Relaxed structures: CsLi2Sb

Films of CsLi2Sb with (100) faces were cut to different thicknesses. Each has the bulk's composition, and bare surfaces. Indices refer to the conventional cell of the ordered crystal (Pmmn). The in-plane lattice was held at the bulk's, and all atoms relaxed.

CsLi2Sb (Pmmn), relaxed in HSE06:
{"group": "Pmmn", "origin": 2, "cell": {"a": 4.8, "b": 7.542, "c": 7.028}, "sites": [["Cs", "2a", 0.25, 0.25, 0.1004], ["Li", "4e", 0.25, 0.0652, 0.5772], ["Sb", "2b", 0.25, 0.75, 0.3658]]}

The (100) surface of CsLi2Sb (Pmmn), 4.8 Å film, relaxed in HSE06:
8
Lattice="7.5424 0 0 0 7.0275 0 0 0 15.3867" pbc="T T F"
Cs 0 6.135 6.112
Li 2.009 2.899 6.556
Li 5.534 2.899 6.556
Sb 3.771 4.819 7.175
Sb 0 2.208 8.211
Li 1.763 4.128 8.83
Li 5.78 4.128 8.83
Cs 3.771 0.892 9.275

The (100) surface of CsLi2Sb (Pmmn), 4.8 Å film, relaxed in PBEsol:
8
Lattice="7.424 0 0 0 6.9336 0 0 0 15.3867" pbc="T T F"
Cs 0 6.044 6.111
Li 1.986 2.831 6.555
Li 5.438 2.831 6.555
Sb 3.712 4.798 7.15
Sb 0 2.136 8.236
Li 1.726 4.103 8.832
Li 5.698 4.103 8.832
Cs 3.712 0.89 9.276

The (100) surface of CsLi2Sb (Pmmn), 4.8 Å film, relaxed in r2SCAN:
8
Lattice="7.55 0 0 0 7.0501 0 0 0 15.3867" pbc="T T F"
Cs 0 6.155 6.082
Li 2.02 2.899 6.556
Li 5.53 2.899 6.556
Sb 3.775 4.84 7.174
Sb 0 2.21 8.212
Li 1.755 4.151 8.83
Li 5.795 4.151 8.83
Cs 3.775 0.895 9.305

The (100) surface of CsLi2Sb (Pmmn), 9.5 Å film, relaxed in HSE06:
16
Lattice="7.5424 0 0 0 7.0275 0 0 0 20.16" pbc="T T F"
Cs 0 6.298 6.212
Li 1.827 3.081 6.694
Li 5.715 3.081 6.694
Sb 3.771 4.835 6.694
Sb 0 2.608 8.658
Cs 3.771 0.779 9.018
Li 2.388 4.25 9.013
Li 5.155 4.25 9.013
Li 1.384 2.777 11.147
Li 6.159 2.777 11.147
Cs 0 6.248 11.142
Sb 3.771 4.419 11.502
Sb 0 2.192 13.466
Li 1.944 3.946 13.466
Li 5.598 3.946 13.466
Cs 3.771 0.729 13.948

The (100) surface of CsLi2Sb (Pmmn), 9.5 Å film, relaxed in PBEsol:
16
Lattice="7.424 0 0 0 6.9336 0 0 0 20.16" pbc="T T F"
Cs 0 6.2 6.271
Li 1.829 2.999 6.689
Li 5.595 2.999 6.689
Sb 3.712 4.828 6.718
Sb 0 2.539 8.666
Li 2.329 4.206 9.014
Li 5.095 4.206 9.014
Cs 3.712 0.767 9.081
Li 1.383 2.727 11.146
Li 6.041 2.727 11.146
Cs 0 6.167 11.079
Sb 3.712 4.394 11.494
Sb 0 2.105 13.442
Li 1.883 3.935 13.47
Li 5.541 3.935 13.47
Cs 3.712 0.734 13.889

The (100) surface of CsLi2Sb (Pmmn), 9.5 Å film, relaxed in r2SCAN:
16
Lattice="7.55 0 0 0 7.0501 0 0 0 20.16" pbc="T T F"
Cs 0 6.328 6.184
Li 1.838 3.087 6.68
Li 5.712 3.087 6.68
Sb 3.775 4.864 6.693
Sb 0 2.613 8.654
Li 2.384 4.268 9.008
Li 5.166 4.268 9.008
Cs 3.775 0.777 9.053
Cs 0 6.273 11.107
Li 1.391 2.782 11.152
Li 6.159 2.782 11.152
Sb 3.775 4.437 11.506
Sb 0 2.186 13.467
Li 1.937 3.963 13.48
Li 5.613 3.963 13.48
Cs 3.775 0.722 13.976

The (100) surface of CsLi2Sb (Pmmn), 14.3 Å film, relaxed in HSE06:
24
Lattice="7.5424 0 0 0 7.0275 0 0 0 24.9333" pbc="T T F"
Cs 0 6.321 6.166
Sb 3.771 4.819 6.611
Li 1.797 3.1 6.692
Li 5.745 3.1 6.692
Sb 0 2.661 8.719
Cs 3.771 0.824 8.927
Li 2.399 4.29 8.959
Li 5.143 4.29 8.959
Li 1.412 2.994 11.219
Li 6.131 2.994 11.219
Cs 0 6.362 11.186
Sb 3.771 4.499 11.378
Sb 0 2.529 13.555
Cs 3.771 0.666 13.747
Li 2.36 4.034 13.714
Li 5.183 4.034 13.714
Li 1.372 2.738 15.974
Li 6.17 2.738 15.974
Cs 0 6.204 16.006
Sb 3.771 4.366 16.214
Li 1.974 3.927 18.241
Li 5.568 3.927 18.241
Sb 0 2.209 18.322
Cs 3.771 0.707 18.767

The (100) surface of CsLi2Sb (Pmmn), 14.3 Å film, relaxed in PBEsol:
24
Lattice="7.424 0 0 0 6.9336 0 0 0 24.9333" pbc="T T F"
Cs 0 6.201 6.255
Sb 3.712 4.786 6.647
Li 1.798 2.992 6.697
Li 5.626 2.992 6.697
Sb 0 2.566 8.742
Cs 3.712 0.792 8.996
Li 2.336 4.23 8.971
Li 5.088 4.23 8.971
Li 1.403 2.92 11.226
Li 6.021 2.92 11.226
Cs 0 6.258 11.202
Sb 3.712 4.475 11.378
Sb 0 2.459 13.555
Cs 3.712 0.676 13.731
Li 2.309 4.014 13.707
Li 5.115 4.014 13.707
Cs 0 6.141 15.937
Li 1.376 2.703 15.963
Li 6.048 2.703 15.963
Sb 3.712 4.367 16.192
Li 1.914 3.942 18.236
Li 5.51 3.942 18.236
Sb 0 2.147 18.286
Cs 3.712 0.733 18.679

The (100) surface of CsLi2Sb (Pmmn), 14.3 Å film, relaxed in r2SCAN:
24
Lattice="7.55 0 0 0 7.0501 0 0 0 24.9333" pbc="T T F"
Cs 0 6.342 6.135
Sb 3.775 4.835 6.601
Li 1.807 3.095 6.667
Li 5.743 3.095 6.667
Sb 0 2.658 8.707
Cs 3.775 0.814 8.945
Li 2.393 4.301 8.945
Li 5.157 4.301 8.945
Li 1.417 2.996 11.218
Li 6.133 2.996 11.218
Cs 0 6.384 11.174
Sb 3.775 4.515 11.372
Sb 0 2.535 13.562
Li 2.358 4.054 13.715
Li 5.192 4.054 13.715
Cs 3.775 0.666 13.76
Li 1.382 2.75 15.988
Li 6.168 2.75 15.988
Cs 0 6.236 15.988
Sb 3.775 4.392 16.226
Sb 0 2.215 18.332
Li 1.968 3.956 18.267
Li 5.582 3.956 18.267
Cs 3.775 0.709 18.799

The (100) surface of CsLi2Sb (Pmmn), 19.1 Å film, relaxed in HSE06:
32
Lattice="7.5424 0 0 0 7.0275 0 0 0 29.7066" pbc="T T F"
Cs 0 6.304 6.138
Sb 3.771 4.793 6.578
Li 1.791 3.083 6.681
Li 5.751 3.083 6.681
Sb 0 2.656 8.721
Cs 3.771 0.813 8.894
Li 2.4 4.284 8.934
Li 5.142 4.284 8.934
Li 1.409 3.017 11.224
Li 6.134 3.017 11.224
Cs 0 6.387 11.186
Sb 3.771 4.517 11.336
Sb 0 2.584 13.604
Cs 3.771 0.726 13.685
Li 2.373 4.078 13.679
Li 5.17 4.078 13.679
Li 1.399 2.95 16.027
Li 6.144 2.95 16.027
Cs 0 6.301 16.022
Sb 3.771 4.444 16.103
Sb 0 2.511 18.37
Cs 3.771 0.641 18.521
Li 2.363 4.011 18.483
Li 5.18 4.011 18.483
Li 1.371 2.744 20.772
Li 6.171 2.744 20.772
Cs 0 6.215 20.812
Sb 3.771 4.372 20.985
Li 1.98 3.944 23.026
Li 5.562 3.944 23.026
Sb 0 2.234 23.129
Cs 3.771 0.723 23.568

The (100) surface of CsLi2Sb (Pmmn), 19.1 Å film, relaxed in PBEsol:
32
Lattice="7.424 0 0 0 6.9336 0 0 0 29.7066" pbc="T T F"
Cs 0 6.207 6.241
Sb 3.712 4.783 6.632
Li 1.791 2.995 6.7
Li 5.633 2.995 6.7
Sb 0 2.571 8.757
Cs 3.712 0.799 8.983
Li 2.336 4.239 8.963
Li 5.088 4.239 8.963
Li 1.4 2.942 11.243
Li 6.024 2.942 11.243
Cs 0 6.283 11.22
Sb 3.712 4.494 11.354
Sb 0 2.498 13.614
Cs 3.712 0.723 13.696
Li 2.318 4.048 13.685
Li 5.106 4.048 13.685
Li 1.394 2.886 16.022
Li 6.03 2.886 16.022
Cs 0 6.211 16.011
Sb 3.712 4.436 16.093
Sb 0 2.44 18.352
Cs 3.712 0.651 18.486
Li 2.312 3.992 18.464
Li 5.112 3.992 18.464
Li 1.376 2.695 20.743
Li 6.048 2.695 20.743
Cs 0 6.135 20.723
Sb 3.712 4.362 20.95
Li 1.921 3.939 23.006
Li 5.503 3.939 23.006
Sb 0 2.15 23.075
Cs 3.712 0.726 23.466

The (100) surface of CsLi2Sb (Pmmn), 19.1 Å film, relaxed in r2SCAN:
32
Lattice="7.55 0 0 0 7.0501 0 0 0 29.7066" pbc="T T F"
Cs 0 6.329 6.096
Li 1.799 3.08 6.646
Li 5.751 3.08 6.646
Sb 3.775 4.81 6.558
Sb 0 2.652 8.7
Cs 3.775 0.806 8.899
Li 2.394 4.296 8.912
Li 5.156 4.296 8.912
Li 1.413 3.016 11.212
Li 6.137 3.016 11.212
Cs 0 6.405 11.171
Sb 3.775 4.528 11.321
Sb 0 2.586 13.601
Cs 3.775 0.721 13.685
Li 2.371 4.094 13.673
Li 5.179 4.094 13.673
Li 1.404 2.956 16.034
Li 6.146 2.956 16.034
Cs 0 6.329 16.022
Sb 3.775 4.464 16.106
Sb 0 2.522 18.385
Cs 3.775 0.645 18.535
Li 2.362 4.035 18.495
Li 5.188 4.035 18.495
Li 1.381 2.754 20.795
Li 6.169 2.754 20.795
Cs 0 6.244 20.808
Sb 3.775 4.399 21.007
Sb 0 2.24 23.149
Li 1.976 3.97 23.061
Li 5.573 3.97 23.061
Cs 3.775 0.722 23.611
